Relaxed structures from a DFT study of the reaction RuO4* → RuO3* + O* on Al-terminated RuAl(100) precovered with 4.7 C2H5 per nm²

They can include metastable forms and reference structures, such as a clean host or a free molecule. Learned potentials proposed many of the starting structures, and made any amorphous part.

A slab (Al48C10H25Ru36), relaxed in rev-vdW-DF2 with the first 48 atoms held:
119
Lattice="10.7907 0 0 -4.1503 9.9606 0 0 0 25" pbc="T T F"
Al 0 0 6
Al 4.15 0.83 6
Al 8.3 1.66 6
Al 1.66 2.49 6
Al 5.81 3.32 6
Al -0.83 4.15 6
Al 3.32 4.98 6
Al 7.471 5.81 6
Al 0.83 6.64 6
Al 4.98 7.471 6
Al -1.66 8.3 6
Al 2.49 9.131 6
Ru 2.075 0.415 7.496
Ru 6.225 1.245 7.496
Ru -0.415 2.075 7.496
Ru 3.735 2.905 7.496
Ru 7.886 3.735 7.496
Ru 1.245 4.565 7.496
Ru 5.395 5.395 7.496
Ru -1.245 6.225 7.496
Ru 2.905 7.056 7.496
Ru 7.055 7.886 7.496
Ru 0.415 8.716 7.496
Ru 4.565 9.546 7.496
Al 0 0 8.993
Al 4.15 0.83 8.993
Al 8.3 1.66 8.993
Al 1.66 2.49 8.993
Al 5.81 3.32 8.993
Al -0.83 4.15 8.993
Al 3.32 4.98 8.993
Al 7.471 5.81 8.993
Al 0.83 6.64 8.993
Al 4.98 7.471 8.993
Al -1.66 8.3 8.993
Al 2.49 9.131 8.993
Ru 2.075 0.415 10.489
Ru 6.225 1.245 10.489
Ru -0.415 2.075 10.489
Ru 3.735 2.905 10.489
Ru 7.886 3.735 10.489
Ru 1.245 4.565 10.489
Ru 5.395 5.395 10.489
Ru -1.245 6.225 10.489
Ru 2.905 7.056 10.489
Ru 7.055 7.886 10.489
Ru 0.415 8.716 10.489
Ru 4.565 9.546 10.489
Al 4.133 0.832 11.974
Al 8.315 1.675 11.965
Al 1.654 2.512 12.004
Al 5.797 3.317 11.964
Al -0.799 4.144 11.993
Al 3.321 4.98 11.999
Al 7.48 5.824 11.987
Al 0.821 6.617 11.996
Al 4.967 7.469 11.973
Al -1.671 8.309 11.979
Al 2.496 9.117 11.964
Al -4.143 9.95 11.991
Ru 2.031 0.447 13.544
Ru 6.227 1.236 13.494
Ru -0.373 2.043 13.548
Ru 3.7 2.923 13.533
Ru 7.884 3.765 13.492
Ru 5.415 5.401 13.497
Ru -1.246 6.22 13.526
Ru 2.863 7.018 13.54
Ru 7.044 7.868 13.535
Ru 0.422 8.693 13.493
Ru 4.58 9.561 13.488
Ru 1.298 4.589 13.604
Al 4.134 0.82 14.75
Al 5.796 3.32 14.744
Al 8.312 1.688 14.751
Al -0.805 4.131 14.775
Al 4.952 7.47 14.76
Al -1.669 8.319 14.757
Al 2.512 9.115 14.761
Al 1.664 2.514 15.123
Al 3.391 5.008 15.09
Al 7.484 5.803 15.066
Al 0.787 6.654 15.106
Al 6.612 9.906 15.081
H 5.101 7.025 16.905
C 1.982 2.365 17.112
H -1.323 4.295 17.058
C 3.828 5.222 17.067
C 7.693 5.599 17.069
C 0.654 6.918 17.111
C 6.276 9.884 17.07
H 3.031 2.691 17.243
H 5.245 9.508 17.214
H 1.994 1.284 17.337
H 7.941 3.429 17.322
H 4.65 4.513 17.295
H 1.745 8.831 17.288
H -0.015 9.004 17.324
H 10.377 0.988 17.354
H -2.577 6.503 17.428
H -0.326 6.523 17.437
H 3.414 7.347 17.398
C 8.467 4.374 17.546
C 4.238 6.625 17.501
H 6.707 5.607 17.563
H 1.402 6.27 17.595
C 0.81 8.344 17.647
H 2.983 4.895 17.69
H -2.506 9.19 17.673
H 1 4.163 17.901
H 6.978 8.063 18.049
C -3.561 9.13 18.003
H 0.071 2.683 18.138
C 1.095 3.09 18.127
H 4.605 6.684 18.541
H 8.689 4.386 18.627
H 0.849 8.39 18.749
H -3.584 9.514 19.038
H 1.479 3.008 19.158
